Relaxed structures: Ge2CO2

One point defect at a time was put into strained Ge2CO2: Ge-on-C antisite; O vacancy. The perfect cell has 25 atoms. Its lattice was held, and the atoms relaxed.

A neutral Ge-on-C antisite in Ge2CO2 (I-4m2), under -0.5% of biaxial strain in the (001) plane (on the ordered crystal's own axes), 25-atom cell, relaxed in PBE+D3(BJ) (GPAW):
{"group": "I-4", "cell": {"a": 6.966, "c": 12.591}, "sites": [["C", "8g", 0.0888, 0.8027, 0.247], ["Ge", "2d", 0, 0.5, 0.75], ["Ge", "4e", 0, 0, 0.3431], ["Ge", "8g", 0.1098, 0.2703, 0.8619], ["Ge", "8g", 0.1101, 0.3055, 0.1604], ["O", "4f", 0, 0.5, 0.0847], ["O", "8g", 0.1118, 0.816, 0.9286], ["O", "8g", 0.112, 0.8156, 0.574]]}

A neutral O vacancy in Ge2CO2 (I-4m2), under -0.5% of biaxial strain in the (001) plane (on the ordered crystal's own axes), 25-atom cell, relaxed in PBE+D3(BJ) (GPAW):
24
Lattice="-3.1152 6.2304 0 6.2304 3.1152 0 -1.5576 -4.6728 -6.2957" pbc="T T T"
C 0.017 -3.121 -6.294
C -3.107 0.009 -6.291
C -0.017 0.006 -6.294
C -0.008 3.106 -6.291
Ge -1.552 -3.128 -5.158
Ge 1.552 0.013 -5.158
Ge -1.563 -0.009 -5.117
Ge -1.553 3.124 -5.117
Ge 1.558 3.115 -5.144
O -1.571 -1.584 -4.171
O 1.571 -1.531 -4.171
O -1.558 1.558 -4.165
O 1.587 1.554 -4.177
O 1.528 4.676 -4.177
O 0.033 0.007 -2.093
O 3.12 3.064 -2.107
O -0.005 3.166 -2.107
O 3.083 6.224 -2.093
Ge -1.58 3.123 -1.161
Ge 1.558 3.115 -1.152
Ge 4.695 3.108 -1.161
Ge -1.453 6.229 -1.207
Ge 1.453 6.231 -1.207
C 4.673 4.673 -0.015
